Relaxed surfaces of Na4Li3AgTe8Ba8F8 (P-42m)

Miller indices refer to the conventional cell with roughly a = 6.5 Å, c = 19.7 Å. A slab's termination, or an adsorbate's site, needn't be the most stable one. Unless it was free, the lattice is the bulk crystal's, which may come from another functional.

A (114) slab (4 Ag, 32 Ba, 32 F, 12 Li, 16 Na and 32 Te atoms), relaxed in r2SCAN+rVV10 with the first 64 atoms held:
128
Lattice="9.152 0 0 0 26.8518 0 0 0 27.6608" pbc="T T F"
F 2.288 25.696 11.248
F 6.864 25.696 11.248
Na 2.288 5.628 11.314
Na 6.864 5.628 11.314
Li 2.288 19.054 11.314
Li 6.864 19.054 11.314
F 2.288 12.411 11.38
F 6.864 12.411 11.38
Te 2.348 2.646 11.663
Te 6.804 2.646 11.663
Te 2.201 16.226 11.807
Te 6.951 16.226 11.807
Ba 2.291 23.146 12
Ba 6.861 23.146 12
Ba 2.278 9.853 12.124
Ba 6.874 9.853 12.124
Ba 0 26.687 12.186
Ba 4.576 26.701 12.171
Ba 0 13.403 12.3
Ba 4.576 13.4 12.304
Te 4.576 20.38 12.432
Te 0 7.091 12.595
Te 0 20.262 12.559
Te 4.576 7.009 12.683
F 0 24.125 12.912
F 4.576 24.163 12.948
Na 0 4.068 12.988
Ag 4.576 4.068 12.988
F 4.576 10.824 13.028
Li 0 17.494 12.988
Na 4.576 17.494 12.988
F 0 10.863 13.065
F 2.288 22.576 14.596
F 6.864 22.576 14.596
Na 2.288 2.508 14.662
Na 6.864 2.508 14.662
F 2.288 9.292 14.728
F 6.864 9.292 14.728
Li 2.288 15.934 14.662
Li 6.864 15.934 14.662
Te 2.228 26.378 15.011
Te 6.924 26.378 15.011
Te 2.375 13.107 15.155
Te 6.777 13.107 15.155
Ba 2.285 20.027 15.348
Ba 6.867 20.027 15.348
Ba 2.298 6.734 15.472
Ba 6.854 6.734 15.472
Ba 0 23.582 15.519
Ba 4.576 23.568 15.534
Ba 4.576 10.284 15.649
Ba 0 10.28 15.653
Te 0 17.261 15.78
Te 4.576 3.971 15.943
Te 4.576 17.143 15.907
Te 0 3.889 16.031
Ag 0 0.949 16.336
Na 4.576 0.949 16.336
Na 0 14.375 16.336
Li 4.576 14.375 16.336
F 0 21.044 16.296
F 4.576 21.005 16.26
F 0 7.705 16.377
F 4.576 7.744 16.413
Na 2.186 8.704 7.785
Na 6.966 8.704 7.785
F 2.296 1.804 8.005
F 6.856 1.804 8.005
F 2.282 15.373 8.131
F 6.87 15.373 8.131
Li 2.347 22.04 8.138
Li 6.805 22.04 8.138
Te 2.215 5.748 8.306
Te 6.937 5.748 8.306
Te 2.395 19.292 8.532
Te 6.757 19.292 8.532
Ba 0 3.031 8.798
Ba 4.576 3.017 8.831
Ba 2.286 26.238 8.768
Ba 6.866 26.238 8.768
Ba 2.287 12.953 8.907
Ba 6.865 12.953 8.907
Ba 0 16.578 8.946
Te 0 23.527 8.919
Te 4.576 10.251 9.043
Ba 4.576 16.561 8.956
Te 4.576 23.456 9.02
Te 0 10.214 9.196
F 0 0.407 9.527
F 4.576 0.379 9.503
Na 4.576 7.196 9.514
Ag 0 7.024 9.626
F 0 13.954 9.632
Li 4.576 20.531 9.594
Na 0 20.582 9.56
F 4.576 13.959 9.659
F 2.289 19.467 18.008
F 6.863 19.467 18.008
F 2.294 6.183 18.139
F 6.858 6.183 18.139
Li 2.313 12.892 18.124
Li 6.839 12.892 18.124
Na 2.211 26.241 18.066
Na 6.941 26.241 18.066
Te 2.253 9.937 18.63
Te 6.899 9.937 18.63
Te 2.278 23.184 18.572
Te 6.874 23.184 18.572
Ba 2.296 16.852 18.71
Ba 6.856 16.852 18.71
Ba 2.276 3.549 18.817
Ba 6.876 3.549 18.817
Ba 0 20.449 18.752
Ba 4.576 20.499 18.765
Ba 0 7.191 18.866
Ba 4.576 7.181 18.87
Te 4.576 14.183 19.076
Ag 4.576 24.759 19.114
Te 0 0.91 19.246
Te 0 14.045 19.263
Te 4.576 0.714 19.353
Li 0 11.339 19.462
F 0 18.038 19.515
F 4.576 18.079 19.538
F 4.576 4.738 19.613
F 0 4.771 19.648
Na 4.576 11.373 20.011
Na 0 24.76 20.024

A (113) slab (3 Ag, 24 Ba, 24 F, 9 Li, 12 Na and 24 Te atoms), relaxed in r2SCAN+rVV10 with the first 40 atoms held:
96
Lattice="9.152 0 0 4.576 23.9675 0 0 0 27.4534" pbc="T T F"
Te 2.228 1.217 11.651
Te 6.924 1.217 11.651
F 6.864 21.362 11.771
F 11.44 21.362 11.771
F 4.576 9.549 11.891
F 9.152 9.506 11.86
Te 4.576 5.748 11.953
Te 9.152 5.679 12.051
Ba 4.576 22.486 12.544
Ba 9.152 22.475 12.561
Na 4.576 2.81 12.764
Ag 9.152 2.81 12.764
Li 6.864 14.794 12.764
Li 11.44 14.794 12.764
Ba 6.861 18.942 12.871
Ba 11.443 18.942 12.871
Te 6.951 12.063 13.647
Te 11.353 12.063 13.647
F 9.152 20.039 13.638
Te 4.576 16.264 13.686
F 4.576 20.082 13.668
F 2.288 8.226 13.757
F 6.864 8.226 13.757
Te 9.152 16.165 13.828
Ba 4.576 9.334 14.535
Ba 9.152 9.337 14.53
Na 2.288 1.5 14.64
Na 6.864 1.5 14.64
Na 4.576 13.483 14.64
Li 9.152 13.483 14.64
Ba 2.278 5.797 14.851
Ba 6.874 5.797 14.851
Te 6.924 22.564 15.402
Te 11.38 22.564 15.402
F 6.864 18.741 15.522
F 11.44 18.741 15.522
F 4.576 6.885 15.611
F 9.152 6.928 15.642
Te 9.152 3.127 15.704
Te 4.576 3.058 15.802
Na 9.152 5.13 7.168
Te 2.411 3.687 7.798
Te 6.741 3.687 7.798
F 6.849 23.751 8.134
F 11.455 23.751 8.134
Ba 4.576 1.095 8.726
Ba 9.152 1.131 8.783
Ag 4.576 4.769 9.177
Li 6.807 17.273 9.215
Li 11.497 17.273 9.215
Ba 6.861 21.495 9.236
Ba 11.443 21.495 9.236
Te 9.152 18.857 9.802
F 4.576 22.585 9.846
Te 4.576 18.8 9.906
F 9.152 22.602 9.863
Te 6.756 14.624 9.976
Te 11.548 14.624 9.976
F 2.277 10.669 10.135
F 6.875 10.669 10.135
Na 2.099 4.139 10.705
Na 7.053 4.139 10.705
Ba 4.576 11.994 10.799
Ba 9.152 12.006 10.792
Na 9.152 16.031 10.823
Li 4.576 15.993 10.862
Ba 2.288 8.407 11.234
Ba 6.864 8.407 11.234
Ba 4.576 19.829 16.15
Ba 9.152 19.847 16.15
Na 9.152 0.202 16.609
Li 6.892 12.275 16.603
Li 11.412 12.275 16.603
Ba 6.867 16.252 16.625
Ba 11.437 16.252 16.625
Ag 4.576 0.196 16.669
F 4.576 17.593 17.272
F 9.152 17.617 17.294
Te 9.152 13.692 17.376
F 2.282 5.69 17.547
F 6.87 5.69 17.547
Te 2.325 9.454 17.502
Te 6.827 9.454 17.502
Te 4.576 13.592 17.579
Li 4.576 10.948 18.148
Ba 4.576 6.771 18.154
Ba 9.152 6.783 18.158
Ba 2.291 3.188 18.633
Ba 6.861 3.188 18.633
Na 9.152 11.053 18.702
Na 6.867 23.002 18.745
Na 11.437 23.002 18.745
F 9.152 4.525 19.24
F 4.576 4.523 19.282
Te 4.576 0.629 19.431
Te 9.152 0.644 19.532

A (112) slab (3 Ag, 24 Ba, 24 F, 9 Li, 12 Na and 24 Te atoms), relaxed in r2SCAN+rVV10 with the first 32 atoms held:
96
Lattice="9.152 0 0 0 21.6736 0 0 0 27.397" pbc="T T F"
Ba 2.291 20.947 12.048
Ba 6.861 20.947 12.048
Ba 2.298 10.275 12.125
Ba 6.854 10.275 12.125
F 0 0.486 12.613
F 4.576 0.534 12.635
Na 2.288 6.006 12.66
Na 6.864 6.006 12.66
F 0 11.478 12.685
F 4.576 11.526 12.708
Li 2.288 16.843 12.66
Li 6.864 16.843 12.66
Te 4.576 18.45 13.313
Te 4.576 7.793 13.426
Te 0 7.742 13.536
Te 0 18.377 13.471
Te 2.228 3.278 13.914
Te 6.924 3.278 13.914
Te 2.201 14.306 14.003
Te 6.951 14.306 14.003
Ag 0 5.04 14.734
Na 4.576 5.04 14.734
Li 0 15.877 14.734
Na 4.576 15.877 14.734
F 2.288 21.207 14.693
F 6.864 21.207 14.693
F 2.288 10.546 14.775
F 6.864 10.546 14.775
Ba 0 0.775 15.26
Ba 4.576 0.767 15.279
Ba 0 11.774 15.344
Ba 4.576 11.772 15.349
Ba 2.281 1.246 8.227
Ba 6.871 1.246 8.227
Na 2.383 7.855 8.341
Na 6.769 7.855 8.341
Ba 2.284 12.299 8.321
Ba 6.868 12.299 8.321
F 0 2.224 8.601
F 4.576 2.16 8.594
F 4.576 13.209 8.695
F 0 13.258 8.684
Li 2.34 18.687 8.695
Li 6.812 18.687 8.695
Te 0 20.309 8.931
Te 0 9.684 9.01
Te 4.576 20.272 9.09
Te 4.576 9.678 9.225
Te 2.354 5.188 9.709
Te 6.798 5.188 9.709
Te 2.39 16.193 9.878
Te 6.762 16.193 9.878
Na 0 6.953 10.455
Na 0 17.745 10.513
Li 4.576 17.705 10.535
Ag 4.576 6.827 10.595
F 2.282 1.488 10.671
F 6.87 1.488 10.671
F 2.277 12.506 10.77
F 6.875 12.506 10.77
Ba 0 2.86 11.203
Ba 4.576 2.858 11.181
Ba 4.576 13.835 11.306
Ba 0 13.855 11.287
Ba 2.302 18.879 16.112
Ba 6.85 18.879 16.112
Ba 2.285 8.181 16.189
Ba 6.867 8.181 16.189
F 0 20.24 16.64
F 4.576 20.227 16.65
F 4.576 9.512 16.711
F 0 9.553 16.709
Na 2.211 4.097 16.875
Na 6.941 4.097 16.875
Li 2.259 15.032 16.914
Li 6.893 15.032 16.914
Te 0 16.575 17.47
Te 0 5.907 17.584
Te 4.576 5.768 17.723
Te 4.576 16.491 17.659
Te 2.282 1.368 18.333
Te 6.87 1.368 18.333
Te 2.331 12.415 18.314
Te 6.821 12.415 18.314
Ag 4.576 3.03 18.37
Li 4.576 13.983 18.66
F 2.301 19.492 18.717
F 6.851 19.492 18.717
F 2.287 8.852 18.793
F 6.865 8.852 18.793
Ba 0 9.795 19.138
Ba 0 20.382 19.085
Ba 4.576 20.476 19.11
Na 0 3.268 19.181
Ba 4.576 9.797 19.158
Na 0 14.156 19.158

A (102) slab (2 Ag, 16 Ba, 16 F, 6 Li, 8 Na and 16 Te atoms), relaxed in r2SCAN+rVV10 with the first 32 atoms held:
64
Lattice="6.4714 0 0 0 23.5266 0 0 0 25.2132" pbc="T T F"
Ba 1.611 0.714 10.59
Ba 1.62 12.624 10.698
Te 4.792 18.777 10.8
Te 4.896 7.133 11.003
Ag 0 4.643 11.25
Na 3.236 4.643 11.25
Na 0 16.406 11.25
Li 3.236 16.406 11.25
F 0 22.207 11.196
F 3.236 22.238 11.217
F 0 10.605 11.303
F 3.236 10.574 11.282
Te 4.896 2.153 11.496
Te 4.792 14.036 11.699
Ba 1.62 20.188 11.801
Ba 1.611 8.572 11.909
Ba 4.861 22.453 13.304
Ba 4.852 10.846 13.397
Te 1.575 5.399 13.634
Te 1.679 16.929 13.605
F 0 20.414 13.89
F 3.236 20.427 13.898
Na 0 2.863 13.952
Na 3.236 2.863 13.952
F 0 8.838 14.013
F 3.236 8.825 14.005
Li 0 14.626 13.952
Li 3.236 14.626 13.952
Te 1.575 0.326 14.269
Te 1.679 12.323 14.298
Ba 4.852 18.406 14.507
Ba 4.861 6.8 14.599
Ba 4.858 2.404 8.188
Te 1.627 9.133 8.22
Te 1.599 20.556 8.208
Ba 4.862 14.391 8.306
Na 0.11 6.665 8.548
Na 3.151 6.67 8.49
F 3.395 0.513 8.67
F 6.307 0.505 8.656
Li 0.212 18.389 8.733
Li 3.007 18.396 8.733
Te 1.56 4.021 8.751
F 3.416 12.494 8.787
F 6.305 12.496 8.797
Te 1.687 15.983 8.812
Ba 4.844 21.93 9.118
Ba 4.86 10.382 9.222
Ba 1.603 20.723 15.974
Ba 1.613 9.072 16.071
Ag 6.018 0.827 16.201
Li 3.579 12.655 16.285
Te 4.844 15.136 16.276
F 0.172 18.6 16.415
F 3.084 18.638 16.448
F 3.043 6.93 16.489
F 0.15 6.969 16.538
Te 4.856 3.394 16.556
Na 0.068 12.694 16.909
Ba 1.646 16.73 16.92
Na 3.085 0.829 16.974
Ba 1.575 5.051 17.009
Te 4.762 10.405 17.029
Te 4.893 22.003 17.004

A (110) slab (6 Ag, 48 Ba, 48 F, 18 Li, 24 Na and 48 Te atoms), relaxed in r2SCAN+rVV10 with the first 96 atoms held:
192
Lattice="9.152 0 0 0 39.293 0 0 0 29.7014" pbc="T T F"
Te 4.576 1.733 12.476
Te 0 11.767 12.502
Te 4.576 21.379 12.476
Te 0 31.413 12.502
Li 2.288 0 12.563
Li 6.864 0 12.563
Te 0 1.733 12.649
F 2.288 4.815 12.563
F 6.864 4.815 12.563
Ba 0 6.18 12.553
Ba 4.576 6.18 12.573
Na 2.288 9.823 12.563
Na 6.864 9.823 12.563
Te 4.576 11.767 12.623
F 2.288 14.832 12.563
F 6.864 14.832 12.563
Ba 0 16.185 12.565
Ba 4.576 16.185 12.56
Li 2.288 19.646 12.563
Li 6.864 19.646 12.563
Te 0 21.379 12.649
F 2.288 24.461 12.563
F 6.864 24.461 12.563
Ba 0 25.826 12.553
Ba 4.576 25.826 12.573
Na 2.288 29.47 12.563
Na 6.864 29.47 12.563
Te 4.576 31.413 12.623
F 2.288 34.478 12.563
F 6.864 34.478 12.563
Ba 0 35.831 12.565
Ba 4.576 35.831 12.56
Li 0 0 14.851
Na 4.576 0 14.851
Ba 2.285 3.462 14.851
Ba 6.867 3.462 14.851
F 4.576 4.799 14.851
F 0 4.852 14.851
Te 2.348 7.88 14.851
Te 6.804 7.88 14.851
Na 0 9.823 14.851
Ag 4.576 9.823 14.851
Ba 2.298 13.467 14.851
Ba 6.854 13.467 14.851
F 0 14.794 14.851
F 4.576 14.847 14.851
Te 2.201 17.914 14.851
Te 6.951 17.914 14.851
Li 0 19.646 14.851
Na 4.576 19.646 14.851
Ba 2.285 23.108 14.851
Ba 6.867 23.108 14.851
F 4.576 24.446 14.851
F 0 24.499 14.851
Te 2.348 27.526 14.851
Te 6.804 27.526 14.851
Na 0 29.47 14.851
Ag 4.576 29.47 14.851
Ba 2.298 33.113 14.851
Ba 6.854 33.113 14.851
F 0 34.441 14.851
F 4.576 34.494 14.851
Te 2.201 37.56 14.851
Te 6.951 37.56 14.851
Li 2.288 0 17.139
Li 6.864 0 17.139
Te 0 1.733 17.052
F 2.288 4.815 17.139
F 6.864 4.815 17.139
Ba 0 6.18 17.149
Ba 4.576 6.18 17.129
Na 2.288 9.823 17.139
Na 6.864 9.823 17.139
Te 4.576 11.767 17.078
F 2.288 14.832 17.139
F 6.864 14.832 17.139
Ba 0 16.185 17.136
Ba 4.576 16.185 17.141
Li 2.288 19.646 17.139
Li 6.864 19.646 17.139
Te 0 21.379 17.052
F 2.288 24.461 17.139
F 6.864 24.461 17.139
Ba 0 25.826 17.149
Ba 4.576 25.826 17.129
Na 2.288 29.47 17.139
Na 6.864 29.47 17.139
Te 4.576 31.413 17.078
F 2.288 34.478 17.139
F 6.864 34.478 17.139
Ba 0 35.831 17.136
Ba 4.576 35.831 17.141
Te 4.576 1.733 17.225
Te 0 11.767 17.199
Te 4.576 21.379 17.225
Te 0 31.413 17.199
Na 2.263 10.251 7.65
Na 6.889 10.251 7.65
Te 4.576 12.083 7.897
Te 0 1.855 7.989
Te 0 12.054 7.959
Li 2.303 0.277 8.111
Li 6.849 0.277 8.111
Te 4.576 1.738 8.118
F 2.319 4.9 8.226
F 6.833 4.9 8.226
Ba 0 5.738 8.168
Ba 4.576 5.856 8.208
F 2.267 15.001 8.243
F 6.885 15.001 8.243
Ba 4.576 15.831 8.172
Ba 0 15.903 8.198
Te 2.191 8.051 9.963
Te 6.961 8.051 9.963
Ag 0 10.069 10.035
Na 4.576 9.94 10.056
Te 2.373 18.046 10.089
Te 6.779 18.046 10.089
Na 4.576 29.145 10.081
Na 0 19.693 10.188
Na 0 39.132 10.183
Li 4.576 39.118 10.178
Ba 2.29 3.241 10.307
Ba 6.862 3.241 10.307
Ba 2.28 13.303 10.306
Ba 6.871 13.303 10.306
Te 2.245 27.394 10.271
Te 6.907 27.394 10.271
F 0 4.759 10.429
F 4.576 4.806 10.417
F 0 14.825 10.399
F 4.576 14.787 10.413
Ba 2.304 23.314 10.412
Ba 6.848 23.314 10.412
F 0 24.175 10.364
F 4.576 24.284 10.35
Ba 2.271 33.302 10.415
Ba 6.881 33.302 10.415
F 4.576 34.175 10.394
F 0 34.265 10.367
Te 2.382 37.459 10.365
Te 6.77 37.459 10.365
Li 4.576 19.466 10.502
Ag 0 28.925 10.728
Ag 0 9.279 18.974
Li 4.576 39.112 19.2
Ba 2.304 3.668 19.289
Ba 6.848 3.668 19.289
F 0 4.529 19.337
Ba 2.271 13.656 19.287
Ba 6.881 13.656 19.287
F 4.576 14.529 19.308
F 0 14.619 19.334
Te 2.382 17.813 19.337
Te 6.77 17.813 19.337
F 0 24.406 19.273
F 4.576 24.453 19.284
F 4.576 34.433 19.288
F 0 34.471 19.303
F 4.576 4.637 19.351
Te 2.245 7.748 19.43
Te 6.907 7.748 19.43
Ba 2.29 22.888 19.395
Ba 6.862 22.888 19.395
Ba 2.28 32.949 19.396
Ba 6.871 32.949 19.396
Na 0 0.047 19.513
Na 0 19.485 19.519
Li 4.576 19.471 19.523
Na 4.576 9.498 19.62
Na 4.576 29.587 19.645
Te 2.373 37.692 19.613
Te 6.779 37.692 19.613
Te 2.191 27.697 19.738
Te 6.961 27.697 19.738
Ag 0 29.716 19.666
F 2.319 24.546 21.476
F 6.833 24.546 21.476
Ba 0 25.384 21.534
Ba 4.576 25.503 21.494
F 2.267 34.647 21.459
F 6.885 34.647 21.459
Ba 0 35.549 21.503
Ba 4.576 35.477 21.53
Li 2.303 19.924 21.59
Li 6.849 19.924 21.59
Te 4.576 21.384 21.584
Te 0 21.502 21.712
Te 0 31.7 21.742
Te 4.576 31.729 21.804
Na 2.263 29.898 22.052
Na 6.889 29.898 22.052
